Relaxed structures: In0.125Ga0.875As/In0.5Al0.5P on In0.125Ga0.875As(001)

Each layer is strained to the substrate's lattice, and an alloy is one quasirandom cell.

Bulk In0.5Al0.5P, strained in its (001) plane (In0.5Al0.5P), relaxed in r2SCAN+rVV10:
{"group": "C2", "cell": {"a": 11.41, "b": 11.41, "c": 11.247, "beta": 90.0}, "sites": [["Al", "4c", 0.121, 0.6249, 0.8703], ["Al", "4c", 0.1212, 0.625, 0.3797], ["Al", "4c", 0.125, 0.871, 0.621], ["Al", "4c", 0.125, 0.379, 0.6196], ["In", "4c", 0.1249, 0.3794, 0.1298], ["In", "4c", 0.1249, 0.8705, 0.1299], ["In", "4c", 0.1296, 0.125, 0.3799], ["In", "4c", 0.1297, 0.125, 0.8701], ["P", "2a", 0, 0.2497, 0], ["P", "2a", 0, 0.7358, 0], ["P", "2b", 0, 0.2633, 0.5], ["P", "2b", 0, 0.7498, 0.5], ["P", "4c", 0.0067, 0.9935, 0.7394], ["P", "4c", 0.0069, 0.5072, 0.7396], ["P", "4c", 0.2362, 0.7505, 0.7497], ["P", "4c", 0.2429, 0.4929, 0.49], ["P", "4c", 0.2433, 0.5065, 0.9897], ["P", "4c", 0.25, 0.7501, 0.2707]]}

A superlattice of the two layers (12 Al, 24 As, 20 Ga, 16 In and 24 P atoms), relaxed in r2SCAN:
96
Lattice="8.0681 0 0 0 8.0681 0 0 0 33.9942" pbc="T T T"
Ga 0.004 4.079 0.696
Ga 4.031 4.069 0.744
In 0.01 8.035 0.687
Ga 4.029 8.031 0.718
As 6.064 4.133 2.099
As 2.007 4.06 2.154
As 5.966 7.972 2.166
As 2.102 8.055 2.223
Ga 2.029 2.037 3.585
In 6.044 2.036 3.607
Ga 2.029 6.041 3.615
Ga 6.04 6.037 3.616
As 4.033 6.039 5.034
As 0.001 6.053 5.015
As 0.099 2.017 5.082
As 3.939 2.026 5.098
Ga 0.02 4.048 6.45
Ga 4.018 4.046 6.45
Ga 0.019 8.055 6.451
Ga 4.017 8.054 6.454
As 6.054 0.002 7.846
As 6.04 4.033 7.827
As 2.031 4.047 7.854
As 2.016 8.056 7.873
Ga 6.04 2.029 9.248
Ga 6.038 6.039 9.246
Ga 2.03 2.029 9.25
Ga 2.029 6.04 9.25
As 0.002 2.102 10.619
As 0.012 5.968 10.602
As 4.034 2.006 10.683
As 4.018 6.06 10.667
Ga 0.024 4.046 12.092
Ga 4.019 4.043 12.061
In 0.026 8.06 12.12
Ga 4.014 8.056 12.108
As 6.038 4.113 13.43
As 2.043 4.024 13.528
As 5.954 7.976 13.556
As 2.118 0.014 13.653
In 6.017 2.05 14.993
Ga 2.068 2.054 15.03
Ga 2.058 6.018 14.976
Ga 6.01 6.007 14.965
As 8.064 5.954 16.31
As 0.084 2.107 16.447
As 4.037 6.026 16.434
As 3.966 2.026 16.572
Al 0.001 4.073 17.866
Al 4.033 4.067 17.901
Al 4.034 8.023 17.885
In 8.063 8.021 17.891
P 2.01 4.065 19.147
P 6.056 4.133 19.188
P 2.13 8.045 19.26
P 5.934 7.968 19.303
In 2.055 2.055 20.692
In 6.017 2.05 20.679
In 2.053 6.018 20.744
Al 6.019 6.016 20.659
P 7.94 6.048 22.034
P 8.066 2.014 22.143
P 4.17 5.933 22.15
P 4.04 2.125 22.259
Al 4.071 4.063 23.604
In 8.023 4.066 23.605
In 4.074 8.031 23.601
In 8.022 8.031 23.603
P 2.123 4.15 24.95
P 5.934 4.034 25.073
P 2.013 7.96 25.063
P 6.049 0.002 25.185
Al 6.017 2.048 26.412
In 2.053 2.053 26.406
Al 2.048 6.021 26.396
Al 6.018 6.022 26.405
P 8.065 5.932 27.639
P 7.955 2.129 27.751
P 4.035 6.057 27.752
P 4.151 2.01 27.864
Al 4.065 4.064 29.083
Al 8.025 4.066 29.101
Al 4.07 8.036 29.122
In 8.023 8.032 29.087
P 2.026 4.027 30.298
P 2.108 0.013 30.423
P 6.027 4.154 30.445
P 5.95 7.957 30.57
In 2.058 2.064 31.898
In 6.012 2.06 31.909
In 2.053 6.012 31.858
Al 6.011 6.014 31.932
P 7.995 5.95 33.237
P 0.005 2.128 33.362
P 4.099 6.031 33.367
P 4.031 2.031 33.489
